Relaxed structures from a DFT study of B on Hf's site in HfZrO4 (P21)

They can include metastable forms and reference structures, such as a clean host or a free molecule. Learned potentials proposed many of the starting structures, and made any amorphous part.

A periodic cell (BHf15O64Zr16, charge -1), relaxed in r2SCAN:
96
Lattice="-0.0046 0 10.5321 10.0993 0 5.2652 -0.0023 10.1551 5.266" pbc="T T T"
O 2.193 0.601 1.778
Zr 1.105 2.534 2.401
O 2.861 3.214 3.329
O 0.226 1.26 3.866
O 5.257 1.272 3.885
O 0.191 6.329 3.871
O 0.179 3.797 4.048
O 2.844 0.745 4.536
O 7.87 0.741 4.587
O 2.835 5.831 4.558
Hf 3.858 2.548 5.094
Hf 1.152 0.015 5.418
Hf 1.158 5.073 5.418
O 2.32 8.657 5.924
O 7.235 3.249 5.966
O 2.208 3.314 5.976
O 4.865 6.319 6.426
O 4.809 1.257 6.458
O 9.717 1.398 6.63
O 4.863 3.792 6.682
O 2.189 5.895 7.131
O 2.138 0.692 7.228
O 7.122 0.656 7.23
O 7.204 5.776 7.176
Zr 1.135 2.548 7.749
Zr 6.217 2.515 7.739
Zr 6.238 7.598 7.734
Zr 1.122 7.681 7.712
Zr 8.949 0.021 7.998
Zr 3.836 5.067 8.04
Zr 8.906 5.101 8.075
Zr 3.936 10.134 8.148
O 2.881 3.201 8.629
O 7.913 3.266 8.605
O 2.861 8.337 8.61
O 7.855 8.354 8.637
O 0.01 1.405 8.994
O 5.143 1.263 9.14
O 5.196 6.334 9.094
O 0.175 6.399 9.113
O 5.232 3.806 9.343
O 0.19 3.866 9.333
O 0.185 8.914 9.306
O 5.201 8.878 9.362
O 7.879 0.767 9.809
O 2.829 5.8 9.811
O 7.886 5.844 9.821
O 2.846 0.582 10.014
Hf 8.912 2.534 10.346
Hf 3.883 2.565 10.4
Hf 3.831 7.591 10.367
Hf 8.974 7.691 10.352
Hf 6.234 0.005 10.711
Hf 1.143 5.116 10.71
Hf 6.232 5.09 10.681
Hf 6.222 10.149 10.723
O 2.186 3.284 11.229
O 7.243 3.288 11.223
O 7.223 8.346 11.223
O 2.183 8.371 11.228
O 9.921 1.291 11.676
O 4.84 6.332 11.701
O 9.921 6.346 11.706
O 4.844 1.265 11.752
O 4.855 3.799 11.929
O 9.899 3.824 11.931
O 9.82 8.808 11.97
O 4.838 8.874 11.952
O 7.21 0.734 12.442
O 2.144 5.789 12.447
O 7.198 5.781 12.444
Zr 6.245 2.548 13.002
Zr 6.242 7.62 12.985
Zr 1.128 7.677 13.018
Zr 8.943 0.001 13.349
Zr 3.824 5.067 13.313
Zr 8.907 5.101 13.334
Zr 3.832 10.108 13.321
O 7.889 3.317 13.893
O 2.916 8.262 13.852
O 7.903 8.317 13.892
O 5.217 6.335 14.365
O 0.122 8.838 14.451
O 5.203 3.807 14.604
O 5.244 8.876 14.615
O 7.895 5.835 15.105
Hf 8.95 2.492 15.628
Hf 3.918 7.583 15.594
Hf 8.909 7.654 15.614
Hf 6.242 5.038 15.954
B 2.355 10.059 16.357
O 7.239 8.369 16.501
O 9.881 6.396 17.005
O 9.882 8.927 17.128
O 9.927 3.882 17.191
O 4.883 8.878 17.227

A periodic cell (BHf15O64Zr16, charge +1), relaxed in r2SCAN:
96
Lattice="-0.0046 0 10.5321 10.0993 0 5.2652 -0.0023 10.1551 5.266" pbc="T T T"
O 2.079 0.591 1.805
Zr 1.097 2.561 2.415
O 2.883 3.222 3.297
O 5.246 1.281 3.823
O 0.207 1.292 3.897
O 0.211 6.398 3.863
O 0.2 3.85 4.037
O 2.829 0.735 4.456
O 7.893 0.762 4.561
O 2.877 5.79 4.554
Hf 3.851 2.56 5.049
Hf 1.176 0.036 5.442
Hf 6.252 0.018 5.395
Hf 1.176 5.114 5.438
B 1.096 9.184 5.529
O 2.195 3.293 5.938
O 2.072 8.104 5.865
O 7.245 3.261 5.976
O 4.834 1.254 6.38
O 4.882 6.336 6.447
O 0.019 8.97 6.594
O 9.643 1.442 6.677
O 4.875 3.787 6.676
O 7.091 0.641 7.234
O 2.148 5.732 7.22
O 7.237 5.825 7.165
O 2.179 0.731 7.253
Zr 6.255 2.518 7.718
Zr 1.161 2.596 7.737
Zr 6.279 7.631 7.701
Zr 1.204 7.591 7.794
Zr 8.95 0.07 8.039
Zr 3.886 5.07 8.041
Zr 8.942 5.131 8.05
Zr 3.928 10.149 8.052
O 7.926 3.308 8.594
O 2.934 8.296 8.561
O 8.03 8.329 8.597
O 2.891 3.22 8.663
O 0.023 1.432 8.97
O 4.916 1.261 9.14
O 5.263 6.359 9.095
O 0.199 6.381 9.165
O 5.281 3.832 9.33
O 0.207 3.877 9.326
O 0.208 8.926 9.349
O 5.278 8.901 9.272
O 7.817 0.829 9.758
O 2.885 5.815 9.829
O 7.935 5.854 9.828
Hf 8.932 2.584 10.34
Hf 3.906 7.597 10.33
Hf 3.939 2.702 10.416
Hf 8.944 7.635 10.36
Hf 6.198 0.03 10.67
Hf 1.178 5.12 10.702
Hf 6.269 5.115 10.684
O 1.83 0.341 10.907
O 2.208 3.306 11.245
O 7.245 3.291 11.222
O 2.275 8.416 11.24
O 7.3 8.38 11.218
O 4.777 1.276 11.698
O 9.901 1.294 11.675
O 4.885 6.358 11.705
O 9.892 6.386 11.764
O 4.887 3.84 11.918
O 9.898 3.847 11.912
O 4.922 8.857 11.863
O 7.194 0.736 12.428
O 7.218 5.785 12.446
O 2.183 5.853 12.443
Zr 6.263 2.579 13.006
Zr 6.298 7.617 12.994
Zr 1.223 7.662 13.016
Zr 3.924 10.076 13.136
Zr 8.921 0.077 13.319
Zr 3.851 5.084 13.32
Zr 8.929 5.113 13.346
O 8.027 8.302 13.818
O 7.896 3.329 13.901
O 2.938 8.378 13.895
O 5.229 6.361 14.373
O 5.305 8.898 14.536
O 5.223 3.824 14.591
O 0.374 8.957 14.789
O 7.894 5.872 15.102
Hf 8.978 2.52 15.622
Hf 3.928 7.587 15.585
Hf 8.935 7.65 15.635
Hf 6.249 5.049 15.959
O 7.264 8.428 16.479
O 9.929 6.415 17.002
O 4.837 8.878 17.135
O 9.945 3.905 17.173
O 9.978 8.934 17.258

A periodic cell (BHf15O64Zr16, charge +3), relaxed in r2SCAN:
96
Lattice="-0.0046 0 10.5321 10.0993 0 5.2652 -0.0023 10.1551 5.266" pbc="T T T"
O 2.118 0.436 1.916
Zr 1.203 2.535 2.447
O 2.878 3.275 3.292
O 0.116 1.302 3.744
O 5.228 1.291 3.841
O 0.208 6.484 3.856
O 0.25 3.871 4.013
O 2.774 0.814 4.423
Hf 3.871 2.567 5.069
Hf 6.257 0.038 5.393
Hf 1.198 5.146 5.413
B 0.179 9.878 5.765
O 2.255 3.406 5.95
O 7.266 3.258 5.97
O 2.232 8.538 6.037
O 9.892 1.022 6.249
O 4.85 1.258 6.386
O 4.926 6.327 6.408
O 4.898 3.791 6.668
O 7.286 5.821 7.133
O 2.252 5.961 7.106
O 7.165 0.705 7.189
O 2.205 0.787 7.216
Zr 6.253 2.542 7.715
Zr 1.18 2.597 7.691
Zr 6.303 7.599 7.705
Zr 1.189 7.622 7.867
Zr 3.888 5.087 8.001
Zr 8.97 5.092 8.024
Zr 8.821 0.015 8.145
Zr 4.002 10.114 8.11
O 2.883 3.279 8.647
O 7.954 3.288 8.573
O 2.917 8.331 8.644
O 7.982 8.303 8.606
O 4.905 1.254 9.129
O 5.259 6.343 9.082
O 0.216 6.361 9.149
O 5.313 3.83 9.297
O 0.202 3.865 9.292
O 5.291 8.892 9.301
O 0.178 8.904 9.45
O 7.767 0.853 9.776
O 2.871 5.805 9.795
O 7.944 5.804 9.783
Hf 8.944 2.595 10.317
Hf 3.934 7.574 10.33
Hf 3.984 2.706 10.378
Hf 8.885 7.587 10.38
Hf 6.183 0.023 10.702
Hf 1.212 5.022 10.658
Hf 6.287 5.09 10.672
Hf 1.207 10.149 10.724
O 2.216 3.18 11.207
O 7.264 3.294 11.226
O 7.293 8.417 11.243
O 2.344 8.434 11.286
O 9.918 1.252 11.582
O 4.742 1.26 11.701
O 4.902 6.339 11.713
O 9.955 6.396 11.747
O 4.903 3.825 11.908
O 9.919 3.847 11.881
O 4.924 8.853 11.885
O 9.943 8.907 12.054
O 7.168 0.742 12.425
O 2.228 5.783 12.384
O 7.271 5.845 12.393
Zr 6.279 2.557 13.002
Zr 1.33 7.543 12.975
Zr 6.303 7.622 12.98
Zr 3.906 10.077 13.13
Zr 8.906 0.027 13.299
Zr 3.917 5.087 13.317
Zr 8.947 5.119 13.314
O 7.89 3.372 13.894
O 7.981 8.323 13.908
O 2.845 8.477 13.989
O 10.089 1.457 14.127
O 5.255 6.368 14.367
O 5.295 8.893 14.54
O 5.214 3.83 14.586
O 7.812 0.841 15.012
O 2.827 5.946 15.006
O 7.912 5.866 15.071
Hf 8.954 2.521 15.536
Hf 4.006 7.6 15.569
Hf 8.934 7.592 15.695
Hf 6.289 5.03 15.949
O 1.89 9.905 16.394
O 7.309 8.454 16.514
O 9.971 6.29 16.977
O 9.941 3.701 17.174
O 4.877 8.86 17.161
O 10.049 8.853 17.363
O 10.021 9.272 20.314

A periodic cell (BHf15O64Zr16, atomic moments summing to 0.9 μB), relaxed in r2SCAN:
96
Lattice="-0.0046 0 10.5321 10.0993 0 5.2652 -0.0023 10.1551 5.266" pbc="T T T"
O 2.192 0.59 1.774
Zr 1.121 2.521 2.402
O 2.87 3.216 3.326
O 0.225 1.266 3.878
O 5.25 1.28 3.891
O 0.185 6.363 3.861
O 0.191 3.813 4.044
O 2.842 0.741 4.533
O 7.859 0.735 4.575
O 2.833 5.841 4.551
Hf 3.857 2.552 5.096
Hf 1.156 0.011 5.429
Hf 1.162 5.076 5.425
Hf 6.211 0.009 5.467
O 2.293 8.656 5.918
O 2.213 3.322 5.984
O 7.243 3.253 5.975
O 4.888 6.339 6.436
O 4.803 1.27 6.47
O 9.717 1.381 6.636
O 4.872 3.804 6.681
O 2.201 5.908 7.13
O 2.137 0.697 7.22
O 7.118 0.657 7.232
O 7.22 5.788 7.178
Zr 1.144 2.545 7.747
Zr 6.22 2.525 7.743
Zr 6.256 7.602 7.722
Zr 1.137 7.684 7.715
Zr 8.94 0.033 8.016
Zr 3.848 5.075 8.042
Zr 8.927 5.103 8.067
Zr 3.945 10.145 8.144
O 2.884 3.203 8.627
O 7.926 3.269 8.603
O 2.879 8.334 8.595
O 7.965 8.326 8.622
O 0.029 1.37 9.008
O 5.141 1.263 9.145
O 5.213 6.341 9.093
O 0.186 6.384 9.104
O 0.193 3.842 9.327
O 5.234 3.809 9.341
O 0.189 8.909 9.318
O 5.237 8.885 9.339
O 7.876 0.77 9.809
O 2.843 5.8 9.808
O 7.891 5.827 9.832
O 2.826 0.578 10.012
Hf 8.918 2.548 10.341
Hf 3.859 7.59 10.349
Hf 3.883 2.566 10.394
Hf 8.911 7.637 10.428
Hf 6.221 0.011 10.703
Hf 1.154 5.09 10.687
Hf 6.226 5.081 10.692
O 2.194 3.28 11.232
O 7.245 3.288 11.234
O 7.184 8.336 11.219
O 2.195 8.352 11.211
O 9.902 1.284 11.684
O 4.844 6.337 11.709
O 9.925 6.332 11.723
O 4.837 1.272 11.758
O 4.857 3.806 11.929
O 9.907 3.818 11.928
O 9.808 8.811 11.948
O 4.827 8.881 11.949
O 7.19 0.739 12.445
O 2.152 5.788 12.434
O 7.203 5.793 12.446
Zr 6.236 2.565 13.007
Zr 1.187 7.619 12.969
Zr 6.226 7.623 12.997
Zr 8.908 0.062 13.321
Zr 3.838 5.067 13.32
Zr 8.909 5.089 13.338
Zr 3.831 10.125 13.321
O 7.896 3.301 13.896
O 2.893 8.279 13.858
O 7.919 8.311 13.877
O 5.212 6.339 14.375
O 0.071 8.857 14.52
O 5.208 3.815 14.602
O 5.235 8.877 14.611
O 7.898 5.835 15.098
Hf 8.953 2.478 15.638
Hf 3.912 7.584 15.601
Hf 8.92 7.641 15.613
Hf 6.252 5.037 15.962
B 2.338 10.053 16.36
O 7.256 8.384 16.503
O 9.9 6.372 16.981
O 9.937 3.863 17.19
O 4.89 8.879 17.218
O 9.916 8.908 17.186

A periodic cell (BHf15O64Zr16, charge +2, atomic moments summing to 0.9 μB), relaxed in r2SCAN:
96
Lattice="-0.0046 0 10.5321 10.0993 0 5.2652 -0.0023 10.1551 5.266" pbc="T T T"
O 2.037 0.533 1.768
Zr 1.078 2.631 2.458
O 2.883 3.234 3.3
O 5.272 1.288 3.844
O 0.223 1.293 3.887
O 0.205 6.388 3.852
O 0.199 3.854 4.039
O 2.832 0.744 4.438
O 2.867 5.822 4.54
O 7.913 0.761 4.563
Hf 3.859 2.568 5.058
Hf 6.27 0.027 5.411
Hf 1.182 5.114 5.438
Hf 1.181 0.039 5.453
B 1.028 9.102 5.529
O 2.206 3.309 5.945
O 2.088 8.15 5.866
O 7.258 3.264 5.982
O 4.845 1.262 6.387
O 4.891 6.341 6.439
O 0.012 8.947 6.598
O 9.691 1.437 6.675
O 4.883 3.792 6.674
O 7.107 0.654 7.237
O 2.192 0.75 7.245
O 2.167 5.773 7.202
O 7.239 5.838 7.156
Zr 6.261 2.529 7.719
Zr 1.169 2.599 7.738
Zr 6.281 7.631 7.692
Zr 1.203 7.581 7.826
Zr 8.948 0.071 8.046
Zr 3.898 5.076 8.034
Zr 8.932 5.139 8.04
Zr 3.989 10.147 8.102
O 7.937 3.307 8.593
O 2.934 8.329 8.56
O 8.025 8.336 8.589
O 2.89 3.24 8.665
O 0.059 1.404 8.99
O 5.263 6.368 9.092
O 4.916 1.262 9.156
O 0.199 6.37 9.16
O 5.289 3.84 9.322
O 0.207 3.868 9.326
O 5.285 8.912 9.271
O 0.213 8.927 9.358
O 7.823 0.831 9.758
O 2.877 5.828 9.816
O 7.926 5.845 9.818
Hf 8.925 2.585 10.348
Hf 3.908 7.595 10.334
Hf 8.908 7.603 10.347
Hf 3.946 2.72 10.407
Hf 6.195 0.038 10.673
Hf 1.18 5.113 10.695
Hf 6.262 5.117 10.687
O 1.839 0.289 10.954
O 2.197 3.264 11.249
O 7.243 3.293 11.227
O 2.288 8.428 11.246
O 7.296 8.384 11.217
O 4.744 1.277 11.717
O 9.899 1.296 11.681
O 4.885 6.362 11.708
O 9.911 6.39 11.755
O 4.887 3.843 11.916
O 9.904 3.848 11.912
O 4.928 8.863 11.862
O 7.187 0.744 12.432
O 2.187 5.845 12.432
O 7.226 5.796 12.437
Zr 6.266 2.589 13.009
Zr 6.308 7.622 12.993
Zr 1.228 7.652 13.013
Zr 3.931 10.087 13.131
Zr 8.919 0.079 13.314
Zr 3.858 5.09 13.319
Zr 8.927 5.108 13.34
O 8.038 8.311 13.812
O 7.904 3.325 13.902
O 2.933 8.404 13.904
O 5.234 6.364 14.369
O 5.316 8.903 14.532
O 5.223 3.828 14.59
O 0.357 8.923 14.795
O 7.894 5.878 15.091
Hf 8.985 2.515 15.623
Hf 3.955 7.585 15.569
Hf 8.932 7.65 15.635
Hf 6.258 5.046 15.956
O 7.271 8.442 16.48
O 9.937 6.418 16.99
O 4.834 8.882 17.131
O 9.943 3.915 17.178
O 9.992 8.936 17.272

A periodic cell (BHf31O128Zr32, charge -1), relaxed in r2SCAN:
192
Lattice="10.1016 -10.1551 -0.0009 -10.1016 -10.1551 0.0009 -10.097 0 -10.5312" pbc="T T T"
Hf -13.938 -15.26 -10.371
Hf -8.93 -15.205 -10.36
Hf -3.871 -10.165 -10.355
Hf -8.921 -10.139 -10.368
Hf -13.953 -5.051 -10.368
Hf -8.921 -5.063 -10.374
Hf -13.967 -10.147 -10.347
B -17.835 -10.249 -9.966
O -17.869 -11.646 -9.866
O -7.887 -17.018 -9.822
O -2.864 -11.963 -9.838
O -12.924 -11.929 -9.828
O -7.9 -11.943 -9.838
O -12.942 -6.865 -9.829
O -2.83 -6.884 -9.828
O -7.878 -6.841 -9.822
O -5.197 -3.808 -9.357
O -5.241 -13.962 -9.342
O -10.289 -13.922 -9.328
O -15.332 -8.874 -9.3
O -10.289 -8.865 -9.346
O -5.258 -8.876 -9.337
O -10.264 -3.806 -9.35
O -0.357 -8.755 -9.152
O -5.226 -16.497 -9.135
O -10.242 -16.432 -9.129
O -0.259 -11.499 -9.077
O -15.287 -11.421 -9.104
O -10.273 -11.396 -9.135
O -5.251 -11.424 -9.123
O -10.265 -6.33 -9.128
O -5.216 -6.341 -9.122
O -7.885 -19.706 -8.752
O -7.883 -4.237 -8.67
O -12.97 -14.524 -8.613
O -7.933 -14.499 -8.609
O -2.889 -14.529 -8.606
O -2.949 -9.492 -8.576
O -12.982 -9.428 -8.608
O -7.937 -9.437 -8.613
Zr -8.971 -17.778 -8.12
Zr -13.932 -12.699 -8.066
Zr -8.913 -12.665 -8.067
Zr -3.856 -12.673 -8.071
Zr -13.949 -7.587 -8.06
Zr -8.908 -7.598 -8.067
Zr -3.844 -7.616 -8.072
Zr -8.958 -2.465 -8.077
Zr -1.142 -10.131 -7.788
Zr -6.231 -5.051 -7.753
Zr -11.266 -15.211 -7.722
Zr -6.243 -15.229 -7.736
Zr -11.272 -10.129 -7.738
Zr -6.222 -10.135 -7.734
Zr -11.272 -5.048 -7.744
Zr -16.243 -10.162 -7.642
O -7.203 -17.096 -7.203
O -12.241 -11.975 -7.191
O -7.209 -11.972 -7.184
O -2.184 -11.996 -7.162
O -12.242 -6.898 -7.196
O -7.209 -6.876 -7.196
O -2.154 -6.885 -7.181
O -7.203 -1.805 -7.185
O -4.871 -13.958 -6.677
O -9.911 -13.944 -6.657
O -9.915 -8.865 -6.696
O -4.871 -8.869 -6.668
O -9.909 -3.774 -6.695
O -4.872 -3.797 -6.687
O -14.92 -8.871 -6.634
O 0.249 -8.888 -6.635
O -9.896 -16.494 -6.477
O -4.853 -16.491 -6.469
O -14.937 -11.415 -6.451
O -9.888 -11.401 -6.486
O -4.864 -11.409 -6.453
O 0.197 -11.406 -6.464
O -9.896 -6.322 -6.468
O -4.852 -6.332 -6.461
O -7.252 -14.493 -5.967
O -2.186 -14.495 -5.966
O -12.284 -9.411 -5.967
O -7.253 -9.385 -5.968
O -2.186 -9.392 -5.969
O 2.866 -9.416 -5.995
O -7.256 -4.327 -5.982
O -2.202 -4.319 -5.964
Hf -6.224 -17.755 -5.44
Hf -11.263 -12.67 -5.431
Hf -6.229 -12.687 -5.437
Hf -1.178 -12.678 -5.449
Hf -11.263 -7.601 -5.436
Hf -6.219 -7.598 -5.434
Hf -1.168 -7.611 -5.444
Hf -6.226 -2.543 -5.435
Hf -8.932 -15.218 -5.082
Hf -3.87 -15.223 -5.1
Hf -13.945 -10.138 -5.056
Hf -8.922 -10.143 -5.106
Hf -3.864 -10.136 -5.111
Hf 1.17 -10.138 -5.096
Hf -8.922 -5.068 -5.095
Hf -3.868 -5.077 -5.093
O -2.848 -17.025 -4.576
O -7.887 -11.926 -4.556
O -2.843 -11.936 -4.56
O 2.207 -11.948 -4.57
O -7.888 -6.851 -4.565
O -2.846 -6.879 -4.56
O 2.204 -6.871 -4.569
O -2.851 -1.799 -4.568
O -5.241 -13.947 -4.075
O -0.185 -13.944 -4.077
O -10.258 -8.866 -4.122
O -5.246 -8.879 -4.075
O -0.201 -8.87 -4.057
O 4.847 -8.877 -4.065
O -5.256 -3.816 -4.079
O -0.201 -3.782 -4.05
O -5.226 -16.488 -3.864
O -0.192 -16.483 -3.866
O -10.299 -11.399 -3.924
O -5.221 -11.407 -3.851
O -0.176 -11.403 -3.869
O 4.871 -11.419 -3.859
O -0.18 -6.331 -3.865
O -5.223 -6.349 -3.85
O -2.884 -14.506 -3.355
O 2.16 -9.435 -3.357
O -2.879 -19.581 -3.343
O -7.949 -14.533 -3.343
O 2.16 -14.526 -3.339
O -7.946 -9.457 -3.294
O -2.903 -9.445 -3.336
O -2.898 -4.372 -3.341
Zr -3.851 -17.756 -2.79
Zr -3.849 -12.679 -2.805
Zr 1.183 -12.673 -2.807
Zr -8.95 -12.635 -2.769
Zr -8.948 -7.6 -2.783
Zr -3.876 -7.62 -2.79
Zr 1.182 -7.594 -2.801
Zr -3.868 -2.529 -2.79
Zr -6.243 -15.212 -2.482
Zr -1.181 -15.215 -2.456
Zr -6.257 -10.192 -2.477
Zr -1.181 -10.133 -2.474
Zr 3.87 -10.139 -2.47
Zr -6.24 -5.085 -2.465
Zr -1.186 -5.051 -2.454
Zr -11.233 -10.155 -2.437
O -2.195 -16.993 -1.905
O -7.155 -12.04 -1.947
O -2.147 -11.97 -1.928
O 2.883 -11.981 -1.924
O -7.196 -6.964 -1.896
O -2.163 -6.904 -1.925
O 2.884 -6.89 -1.92
O -2.222 -1.813 -1.898
O -10.07 -8.754 -1.534
O -4.858 -13.96 -1.418
O 0.187 -13.932 -1.403
O -4.936 -8.892 -1.392
O 0.176 -8.872 -1.409
O 5.225 -8.875 -1.409
O -4.877 -3.81 -1.413
O 0.203 -3.822 -1.39
O -9.953 -11.468 -1.333
O -4.869 -16.49 -1.195
O 0.208 -16.454 -1.195
O -4.83 -11.43 -1.184
O 0.198 -11.398 -1.207
O 5.217 -11.416 -1.194
O -4.848 -6.343 -1.186
O 0.195 -6.344 -1.2
O -2.198 -14.452 -0.701
O 2.854 -14.499 -0.705
O -2.218 -9.392 -0.708
O 2.838 -9.392 -0.712
O 7.876 -9.411 -0.685
O -2.189 -4.329 -0.7
O 2.854 -4.302 -0.704
O -7.244 -9.57 -0.512
Hf -1.126 -17.829 -0.167
Hf -6.171 -12.716 -0.196
Hf -1.16 -12.669 -0.174
Hf 3.874 -12.693 -0.168
Hf -1.174 -7.601 -0.176
Hf 3.885 -7.605 -0.172
Hf -1.112 -2.458 -0.176
Hf -6.207 -7.585 -0.13

A periodic cell (BHf31O128Zr32, charge +1), relaxed in r2SCAN:
192
Lattice="10.1016 -10.1551 -0.0009 -10.1016 -10.1551 0.0009 -10.097 0 -10.5312" pbc="T T T"
Hf -13.965 -15.268 -10.364
Hf -8.945 -15.196 -10.363
Hf -14.025 -10.159 -10.373
Hf -3.898 -10.15 -10.35
Hf -8.943 -10.143 -10.361
Hf -13.961 -5.042 -10.359
Hf -8.932 -5.063 -10.35
B -9.018 -0.989 -10.26
O -18.387 -9.829 -10.168
O -8.041 -2.055 -9.916
O -7.905 -17.023 -9.81
O -2.836 -11.952 -9.827
O -12.973 -11.921 -9.84
O -7.913 -11.947 -9.84
O -12.97 -6.871 -9.828
O -7.922 -6.885 -9.846
O -2.855 -6.887 -9.824
O -5.244 -13.955 -9.34
O -10.307 -13.919 -9.329
O -15.442 -8.885 -9.347
O -10.338 -8.877 -9.348
O -5.281 -8.885 -9.346
O -10.323 -3.795 -9.296
O -5.243 -3.828 -9.341
O -15.392 -11.445 -9.179
O 0.007 -11.365 -9.203
O -5.233 -16.48 -9.136
O -10.266 -16.419 -9.139
O -10.295 -11.403 -9.119
O -5.251 -11.429 -9.135
O -0.45 -8.722 -9.109
O -5.235 -6.36 -9.119
O -10.302 -6.338 -9.138
O -8.033 -19.732 -8.733
O -12.998 -14.513 -8.613
O -7.951 -14.494 -8.611
O -2.901 -14.529 -8.61
O -13.051 -9.458 -8.617
O -2.975 -9.512 -8.565
O -7.964 -9.448 -8.608
O -7.96 -4.436 -8.579
Zr -9.012 -17.755 -8.114
Zr -13.969 -12.7 -8.078
Zr -8.932 -12.667 -8.066
Zr -3.866 -12.677 -8.063
Zr -13.962 -7.605 -8.055
Zr -8.935 -7.603 -8.07
Zr -3.859 -7.629 -8.07
Zr -8.902 -2.591 -7.992
Zr -1.151 -10.11 -7.763
Zr -11.293 -15.202 -7.728
Zr -6.27 -15.227 -7.733
Zr -16.293 -10.175 -7.722
Zr -11.311 -10.141 -7.734
Zr -6.245 -10.143 -7.744
Zr -11.296 -5.071 -7.731
Zr -6.226 -5.093 -7.727
O -7.23 -17.088 -7.21
O -12.267 -11.999 -7.19
O -7.223 -11.979 -7.18
O -2.119 -12.014 -7.233
O -12.272 -6.914 -7.196
O -7.219 -6.925 -7.187
O -2.185 -6.872 -7.167
O -7.177 -1.869 -7.228
O -4.883 -13.97 -6.686
O -9.924 -13.948 -6.662
O -14.972 -8.887 -6.677
O -9.937 -8.885 -6.698
O -4.892 -8.884 -6.68
O -4.865 -3.808 -6.668
O 0.219 -8.881 -6.615
O -9.925 -3.828 -6.647
O -9.918 -16.49 -6.486
O -4.876 -16.506 -6.477
O -14.957 -11.413 -6.487
O -4.848 -11.428 -6.487
O 0.2 -11.426 -6.486
O -9.915 -6.348 -6.465
O -9.922 -11.408 -6.426
O -4.869 -6.346 -6.447
O 2.816 -9.436 -6.076
O -7.264 -14.495 -5.97
O -2.214 -14.492 -5.973
O -12.32 -9.41 -5.979
O -2.193 -9.389 -5.989
O -7.261 -4.332 -5.96
O -7.263 -9.417 -5.938
O -2.205 -4.329 -5.948
Hf -6.249 -17.775 -5.466
Hf -6.222 -12.71 -5.464
Hf -1.174 -12.696 -5.451
Hf -11.279 -12.693 -5.418
Hf -11.274 -7.618 -5.435
Hf -6.24 -7.615 -5.437
Hf -1.175 -7.6 -5.44
Hf -6.22 -2.554 -5.431
Hf -3.856 -10.149 -5.151
Hf -8.941 -15.23 -5.1
Hf -3.885 -15.247 -5.108
Hf -8.931 -10.156 -5.08
Hf -13.98 -10.146 -5.087
Hf 1.15 -10.146 -5.101
Hf -8.935 -5.087 -5.082
Hf -3.878 -5.088 -5.087
O -2.861 -17.038 -4.579
O 2.206 -11.95 -4.587
O -2.835 -11.944 -4.589
O -7.899 -6.867 -4.551
O 2.186 -6.877 -4.579
O -7.85 -11.92 -4.521
O -2.869 -6.899 -4.537
O -2.835 -1.776 -4.548
O -5.248 -13.97 -4.082
O -0.196 -13.951 -4.064
O -10.273 -8.885 -4.119
O -5.24 -8.906 -4.107
O -0.233 -8.878 -4.05
O 4.835 -8.897 -4.092
O -5.242 -3.814 -4.063
O -0.189 -3.792 -4.06
O -5.242 -16.511 -3.876
O -0.206 -16.493 -3.861
O -5.194 -11.454 -3.92
O -0.182 -11.408 -3.875
O 4.88 -11.434 -3.866
O -0.19 -6.335 -3.874
O -10.241 -11.416 -3.782
O -5.237 -6.367 -3.834
O -7.945 -14.509 -3.352
O -2.896 -14.528 -3.358
O 2.154 -9.438 -3.382
O -2.88 -19.581 -3.348
O 2.152 -14.525 -3.332
O -2.947 -9.473 -3.337
O -2.887 -4.357 -3.342
O -7.942 -9.448 -3.221
Zr -3.872 -17.754 -2.795
Zr -8.895 -12.685 -2.766
Zr -3.832 -12.715 -2.815
Zr 1.174 -12.676 -2.808
Zr -8.953 -7.586 -2.771
Zr -3.88 -7.639 -2.791
Zr 1.169 -7.608 -2.801
Zr -3.848 -2.527 -2.788
Zr -6.199 -10.253 -2.635
Zr -6.241 -15.245 -2.487
Zr -1.199 -10.14 -2.479
Zr 3.86 -10.149 -2.48
Zr -6.245 -5.073 -2.468
Zr -1.179 -5.057 -2.473
Zr -1.189 -15.219 -2.449
Zr -11.288 -10.106 -2.447
O -2.215 -16.999 -1.903
O -7.185 -11.96 -1.895
O -2.152 -11.984 -1.938
O 2.886 -11.988 -1.93
O -7.227 -6.935 -1.856
O -2.181 -6.888 -1.933
O 2.877 -6.92 -1.944
O -2.086 -1.84 -1.909
O -10.099 -8.748 -1.541
O -4.886 -13.963 -1.419
O 0.178 -13.928 -1.392
O -5.197 -8.908 -1.379
O 0.137 -8.871 -1.405
O 5.208 -8.884 -1.419
O -4.869 -3.808 -1.412
O 0.177 -3.784 -1.396
O -4.835 -11.427 -1.25
O -4.884 -16.499 -1.2
O 0.19 -16.451 -1.193
O 0.173 -11.394 -1.203
O 5.254 -11.428 -1.207
O -4.832 -6.339 -1.188
O 0.182 -6.325 -1.204
O -9.739 -11.386 -0.998
O -2.32 -9.351 -0.75
O -2.223 -14.454 -0.7
O 2.865 -14.509 -0.692
O 2.818 -9.412 -0.725
O 7.86 -9.419 -0.685
O 2.851 -4.373 -0.717
O -2.195 -4.325 -0.699
Hf -1.152 -17.812 -0.167
Hf -6.2 -12.746 -0.203
Hf -1.184 -12.672 -0.168
Hf 3.87 -12.692 -0.171
Hf -1.195 -7.594 -0.181
Hf 3.854 -7.616 -0.179
Hf -1.19 -2.544 -0.157
Hf -6.183 -7.463 -0.107
